Relaxed structures: SrCoGe2O6

Films of SrCoGe2O6 with (001) faces were cut to different thicknesses. Each has the bulk's composition, and bare surfaces. The in-plane lattice was held at the bulk's, and all atoms relaxed.

SrCoGe2O6 (C2/c), spin-polarized, relaxed in PBEsol:
{"group": "C2/c", "cell": {"a": 10.295, "b": 9.147, "c": 5.459, "beta": 105.73}, "sites": [["Co", "4e", 0, 0.4092, 0.25], ["Ge", "8f", 0.2193, 0.0981, 0.2945], ["O", "8f", 0.1058, 0.4166, 0.6305], ["O", "8f", 0.1426, 0.0202, 0.5236], ["O", "8f", 0.1442, 0.2653, 0.1913], ["Sr", "4e", 0, 0.1951, 0.75]]}

SrCoGe2O6 (C2/c), spin-polarized, relaxed in r2SCAN:
{"group": "C2/c", "cell": {"a": 10.258, "b": 9.244, "c": 5.492, "beta": 105.53}, "sites": [["Co", "4e", 0, 0.4079, 0.25], ["Ge", "8f", 0.2191, 0.0964, 0.2899], ["O", "8f", 0.1067, 0.4166, 0.6317], ["O", "8f", 0.1445, 0.2608, 0.1908], ["O", "8f", 0.1449, 0.0199, 0.521], ["Sr", "4e", 0, 0.1949, 0.75]]}

The (001) surface of SrCoGe2O6 (C2/c), 5.3 Å film, spin-polarized, relaxed in HSE06:
20
Lattice="6.9282 0.0581 0 -0.7578 6.8869 0 0 0 18.0072" pbc="T T F"
O 5.94 6.54 6.676
O 3.606 4.116 7.022
Sr 3.682 6.741 7.248
O 1.82 1.586 7.421
Ge 1.049 0.064 7.69
Co 1.828 3.5 7.854
O 1.551 5.696 8.09
Ge 4.703 3.667 8.245
O 6.458 3.952 8.504
O 4.539 1.967 8.667
O 0.179 0.055 9.34
O 4.43 5.015 9.503
Ge 6.185 5.3 9.762
O 2.409 3.213 9.917
Co 2.132 5.409 10.153
Ge 3.669 1.958 10.317
O 2.898 0.436 10.586
Sr 0.278 2.168 10.759
O 0.354 4.793 10.985
O 4.948 2.427 11.331

The (001) surface of SrCoGe2O6 (C2/c), 5.3 Å film, spin-polarized, relaxed in PBEsol:
20
Lattice="6.8855 0.0001 0 -0.8103 6.8377 0 0 0 18.0072" pbc="T T F"
O 5.9 6.511 6.616
O 3.51 4.068 7.037
Sr 3.683 6.623 7.273
O 1.751 1.75 7.52
Ge 1.048 0.167 7.697
O 1.51 5.705 8.034
Co 1.761 3.617 8.05
Ge 4.629 3.575 8.237
O 6.408 3.875 8.507
O 4.528 1.86 8.665
O 0.144 0.106 9.342
O 4.339 4.929 9.5
Ge 6.118 5.229 9.77
O 2.352 3.1 9.973
Co 2.101 5.187 9.957
Ge 3.625 1.799 10.31
O 2.921 0.217 10.487
Sr 0.178 2.182 10.734
O 0.352 4.736 10.97
O 4.847 2.294 11.392

The (001) surface of SrCoGe2O6 (C2/c), 5.3 Å film, spin-polarized, relaxed in r2SCAN:
20
Lattice="6.9043 0.049 0 -0.764 6.8621 0 0 0 18.0072" pbc="T T F"
O 5.933 6.503 6.653
O 3.583 4.085 7.01
Sr 3.675 6.714 7.259
O 1.82 1.609 7.445
Ge 1.053 0.073 7.688
Co 1.808 3.514 7.879
O 1.548 5.67 8.08
Ge 4.686 3.641 8.233
O 6.447 3.921 8.52
O 4.537 1.942 8.677
O 0.162 0.067 9.33
O 4.392 4.999 9.487
Ge 6.153 5.279 9.774
O 2.387 3.201 9.927
Co 2.127 5.357 10.128
Ge 3.646 1.936 10.319
O 2.878 0.4 10.563
Sr 0.26 2.157 10.748
O 0.352 4.785 10.997
O 4.906 2.416 11.354

The (001) surface of SrCoGe2O6 (C2/c), 7.9 Å film, spin-polarized, relaxed in HSE06:
30
Lattice="6.9282 0.0581 0 -0.7578 6.8869 0 0 0 20.6346" pbc="T T F"
O 3.882 4.063 6.927
O 6.092 5.947 6.907
O 2.084 1.165 7.067
Sr 3.604 6.868 7.362
Co 2.021 3.214 7.642
Ge 5.436 4.367 7.622
O -0.147 3.26 7.821
Ge 0.497 6.714 7.789
O 1.733 5.583 8.364
O 4.439 1.432 9.157
O 4.842 5.113 9.208
O 0.429 0.346 9.259
O 2.151 3.124 9.644
Ge 3.365 2.052 10.313
Sr 6.622 2.496 10.317
Co 1.966 4.996 10.317
Ge 5.806 6.096 10.322
O 0.086 4.958 10.99
O 2.502 0.978 11.427
O 4.458 2.98 11.376
O 5.823 0.203 11.477
O 2.577 4.833 12.271
O 0.492 2.693 12.813
Ge 3.846 3.739 12.845
Ge 1.692 1.481 13.013
Co 0.19 4.84 12.993
Sr 3.633 6.842 13.272
O 5.077 4.72 13.568
O 3.183 2.317 13.727
O 0.815 6.788 13.708

The (001) surface of SrCoGe2O6 (C2/c), 7.9 Å film, spin-polarized, relaxed in PBEsol:
30
Lattice="6.8855 0.0001 0 -0.8103 6.8377 0 0 0 20.6346" pbc="T T F"
O 3.791 3.944 6.938
O 6.005 5.828 6.894
O 2.12 1.161 7.085
Sr 3.567 6.766 7.397
Ge 5.364 4.239 7.64
Co 1.998 3.168 7.673
O -0.145 3.199 7.828
Ge 0.461 6.649 7.798
O 1.701 5.499 8.399
O 4.447 1.416 9.15
O 4.73 5.01 9.224
O 0.427 0.365 9.253
O 2.099 3.09 9.639
Ge 3.332 2.003 10.3
Sr 6.571 2.432 10.317
Co 1.911 4.937 10.317
Ge 5.716 6.003 10.335
O 0.055 4.907 10.996
O 2.462 0.907 11.411
O 4.431 2.925 11.382
O 5.811 0.203 11.485
O 2.494 4.794 12.236
O 0.427 2.691 12.807
Ge 3.782 3.699 12.837
Ge 1.621 1.446 12.994
Co 0.144 4.815 12.962
Sr 3.532 6.797 13.238
O 5.022 4.7 13.549
O 3.124 2.27 13.74
O 0.704 6.687 13.696

The (001) surface of SrCoGe2O6 (C2/c), 7.9 Å film, spin-polarized, relaxed in r2SCAN:
30
Lattice="6.9043 0.049 0 -0.764 6.8621 0 0 0 20.6346" pbc="T T F"
O 3.854 4.012 6.93
O 6.064 5.9 6.903
O 2.087 1.168 7.073
Sr 3.606 6.85 7.349
Ge 5.408 4.321 7.631
Co 2.005 3.214 7.656
O -0.138 3.227 7.821
Ge 0.495 6.683 7.787
O 1.732 5.542 8.366
O 0.424 0.347 9.249
O 4.439 1.43 9.157
O 4.801 5.071 9.219
O 2.141 3.125 9.65
Ge 3.352 2.036 10.31
Sr 6.605 2.488 10.317
Co 1.973 4.996 10.317
Ge 5.775 6.067 10.325
O 0.094 4.943 10.985
O 2.478 0.952 11.415
O 4.443 2.96 11.386
O 5.809 0.213 11.478
O 2.543 4.822 12.269
O 0.464 2.692 12.813
Ge 3.821 3.728 12.847
Ge 1.662 1.467 13.003
Co 0.199 4.819 12.979
Sr 3.621 6.836 13.286
O 5.062 4.708 13.561
O 3.153 2.304 13.732
O 0.774 6.749 13.704

The (001) surface of SrCoGe2O6 (C2/c), 10.5 Å film, spin-polarized, relaxed in HSE06:
40
Lattice="6.9282 0.0581 0 -0.7578 6.8869 0 0 0 23.2621" pbc="T T F"
O 3.942 4.377 6.955
O 6.095 6.227 6.978
O 2.142 1.418 7.164
Sr 4.431 0.28 7.329
Co 2.094 3.562 7.686
Ge 5.487 4.611 7.671
Ge 1.319 0.045 7.812
O -0.042 3.563 7.773
O 1.807 5.752 8.23
O 4.736 1.938 8.964
O 0.522 0.486 9.342
O 4.945 5.272 9.347
O 2.311 3.298 9.694
Ge 3.506 2.079 10.154
Sr -0.175 2.695 10.174
Co 2.169 5.384 10.241
Ge 6.032 6.186 10.4
O 3.014 0.521 10.745
O 0.268 5.016 11.018
O 4.45 2.817 11.569
O 6.091 0.245 11.693
O 2.587 4.875 12.244
O 0.598 2.483 12.517
Ge 3.751 3.763 12.862
Co 0.686 4.507 13.021
Sr 3.788 0.309 13.088
Ge 0.106 0.925 13.108
O 0.543 6.593 13.568
O 3.09 2.518 13.92
O 4.838 4.677 13.915
O 5.804 1.124 14.298
O 1.047 4.139 15.032
Ge 2.293 2.959 15.45
O 2.897 6.328 15.489
Ge 4.295 5.338 15.591
Co 0.761 6.329 15.576
Sr 6.11 2.782 15.933
O 1.47 1.586 16.098
O 3.687 3.722 16.284
O 5.841 5.572 16.307

The (001) surface of SrCoGe2O6 (C2/c), 10.5 Å film, spin-polarized, relaxed in PBEsol:
40
Lattice="6.8855 0.0001 0 -0.8103 6.8377 0 0 0 23.2621" pbc="T T F"
O 3.805 4.244 7.005
O 5.964 6.065 6.999
O 2.141 1.399 7.222
Sr 4.416 0.195 7.385
Co 1.994 3.521 7.747
Ge 5.369 4.428 7.738
Ge 1.289 0.009 7.831
O -0.061 3.477 7.806
O 1.744 5.649 8.248
O 4.717 1.959 8.921
O 0.479 0.481 9.357
O 4.81 5.127 9.415
O 2.241 3.263 9.712
Ge 3.465 2.028 10.114
Sr -0.19 2.658 10.237
Co 2.113 5.283 10.206
Ge 5.933 6.059 10.442
O 2.973 0.446 10.687
O 0.236 4.959 11.073
O 4.419 2.718 11.563
O 6.032 0.232 11.699
O 2.519 4.828 12.189
O 0.592 2.504 12.575
Ge 3.708 3.729 12.82
Sr 3.755 0.291 13.025
Ge 0.101 0.922 13.148
Co 0.642 4.505 13.056
O 0.514 6.525 13.55
O 4.831 4.661 13.847
O 3.087 2.469 13.905
O 5.734 0.991 14.341
O 1.011 4.139 15.014
Ge 2.276 2.941 15.431
Ge 4.272 5.359 15.524
Co 0.761 6.266 15.515
O 2.816 6.31 15.456
Sr 6.035 2.755 15.877
O 1.424 1.551 16.04
O 3.677 3.723 16.263
O 5.836 5.543 16.257

The (001) surface of SrCoGe2O6 (C2/c), 10.5 Å film, spin-polarized, relaxed in r2SCAN:
40
Lattice="6.9043 0.049 0 -0.764 6.8621 0 0 0 23.2621" pbc="T T F"
O 3.898 4.313 6.963
O 6.055 6.16 6.978
O 2.128 1.409 7.177
Sr 4.424 0.259 7.33
Co 2.063 3.528 7.695
Ge 5.445 4.541 7.687
Ge 1.306 0.024 7.814
O -0.044 3.513 7.779
O 1.792 5.703 8.235
O 4.718 1.945 8.952
O 0.498 0.477 9.335
O 4.891 5.218 9.365
O 2.288 3.295 9.704
Ge 3.485 2.067 10.145
Sr -0.178 2.676 10.197
Co 2.165 5.352 10.231
Ge 5.989 6.144 10.408
O 2.983 0.501 10.723
O 0.262 4.996 11.033
O 4.442 2.78 11.574
O 6.059 0.257 11.688
O 2.571 4.854 12.229
O 0.613 2.487 12.539
Ge 3.748 3.755 12.854
Co 0.668 4.498 13.031
Sr 3.774 0.312 13.065
Ge 0.111 0.921 13.117
O 0.544 6.556 13.558
O 3.098 2.511 13.927
O 4.846 4.681 13.897
O 5.782 1.092 14.31
O 1.041 4.148 15.027
Ge 2.29 2.964 15.448
O 2.877 6.338 15.483
Ge 4.291 5.358 15.576
Co 0.77 6.322 15.567
Sr 6.077 2.778 15.932
O 1.468 1.579 16.085
O 3.682 3.74 16.284
O 5.839 5.586 16.299
